Relaxed surfaces of TaHoPr2N4 (C2/c)

Miller indices refer to the conventional cell with roughly a = 12.1 Å, b = 6.8 Å, c = 5.8 Å, beta = 108.9°. A slab's termination, or an adsorbate's site, needn't be the most stable one. Unless it was free, the lattice is the bulk crystal's, which may come from another functional.

A (20-1) slab with N added as an adsorbate (4 Ho, 17 N, 8 Pr and 4 Ta atoms), relaxed in RPBE with the first 16 atoms held:
33
Lattice="6.908 0 0 -3.454 7.0349 0 0 0 23.4079" pbc="T T F"
Pr 2.624 0.616 6.677
N 0.639 5.644 6.671
Pr 6.076 0.799 6.756
N 4.518 2.718 6.771
Ho 2.562 4.192 6.822
N -2.42 5.719 6.79
N 0.824 2.561 7.064
Ta -0.947 4.295 7.059
N -0.817 4.146 9.015
Ta 0.95 2.454 9.11
N 2.448 4.024 9.082
N 2.447 0.981 9.187
Ho 4.327 2.496 9.222
Pr 0.875 6.091 9.24
N 6.175 0.989 9.25
Pr -2.641 6.054 9.309
N 0.729 2.377 11.38
N 4.476 2.397 11.732
Pr -0.803 4.311 11.655
Pr 2.553 4.317 11.719
Ho 2.54 0.859 11.783
Ta 6.092 0.853 11.849
N -2.716 6.336 11.869
N 1.022 6.335 11.877
N 6.137 0.938 13.801
N 2.709 0.929 14.073
N -1.037 4.747 14.13
Pr 4.388 2.679 14.202
N 2.805 4.652 14.17
Ta -2.622 6.002 14.2
Ho 0.848 6.148 14.158
Pr 0.957 1.853 15.299
N -2.713 6.805 15.933

A (20-1) slab with N added as an adsorbate (4 Ho, 17 N, 8 Pr and 4 Ta atoms), relaxed in RPBE with the first 16 atoms held:
33
Lattice="6.908 0 0 -3.454 7.0349 0 0 0 23.4079" pbc="T T F"
Pr 2.624 0.616 6.677
N 0.639 5.644 6.671
Pr 6.076 0.799 6.756
N 4.518 2.718 6.771
Ho 2.562 4.192 6.822
N -2.42 5.719 6.79
N 0.824 2.561 7.064
Ta -0.947 4.295 7.059
N -0.817 4.146 9.015
Ta 0.95 2.454 9.11
N 2.448 4.024 9.082
N 2.447 0.981 9.187
Ho 4.327 2.496 9.222
Pr 0.875 6.091 9.24
N 6.175 0.989 9.25
Pr -2.641 6.054 9.309
N 0.723 2.343 11.332
N 4.397 2.46 11.637
Ho 2.544 0.843 11.708
Pr 2.654 4.337 11.713
Ta 5.898 1.015 11.766
Pr -0.685 4.323 11.75
N 1.119 6.408 11.832
N -2.53 6.195 12.151
N 5.869 1.264 13.654
N 2.139 3.982 13.976
N 2.657 0.714 14.245
Ta -2.011 6.154 14.189
Ho 1.456 6.181 14.303
Pr 4.138 2.767 14.355
N -0.944 4.483 14.422
Pr 0.688 2.258 14.839
N 3.48 6.557 15.373

A (20-1) slab (4 Ho, 16 N, 8 Pr and 4 Ta atoms), relaxed in RPBE with the first 16 atoms held:
32
Lattice="6.908 0 0 -3.454 7.0349 0 0 0 23.4079" pbc="T T F"
Pr 2.624 0.616 6.677
N 0.639 5.644 6.671
Pr 6.076 0.799 6.756
N 4.518 2.718 6.771
Ho 2.562 4.192 6.822
N -2.42 5.719 6.79
N 0.824 2.561 7.064
Ta -0.947 4.295 7.059
N -0.817 4.146 9.015
Ta 0.95 2.454 9.11
N 2.448 4.024 9.082
N 2.447 0.981 9.187
Ho 4.327 2.496 9.222
Pr 0.875 6.091 9.24
N 6.175 0.989 9.25
Pr -2.641 6.054 9.309
Pr -0.813 4.323 11.602
Ho 2.581 0.846 11.688
N 0.73 2.35 11.655
N 4.462 2.36 11.723
Pr 2.579 4.284 11.672
Ta 5.958 0.894 11.8
N 1.006 6.354 11.827
N -2.635 6.229 11.895
N 6.08 0.783 13.843
Ta -2.502 6.08 13.853
N 2.389 0.623 14.14
N -1.033 4.657 14.12
Ho 0.895 6.185 14.087
Pr 0.833 2.545 14.151
Pr 4.284 2.727 14.237
N 2.82 4.735 14.243
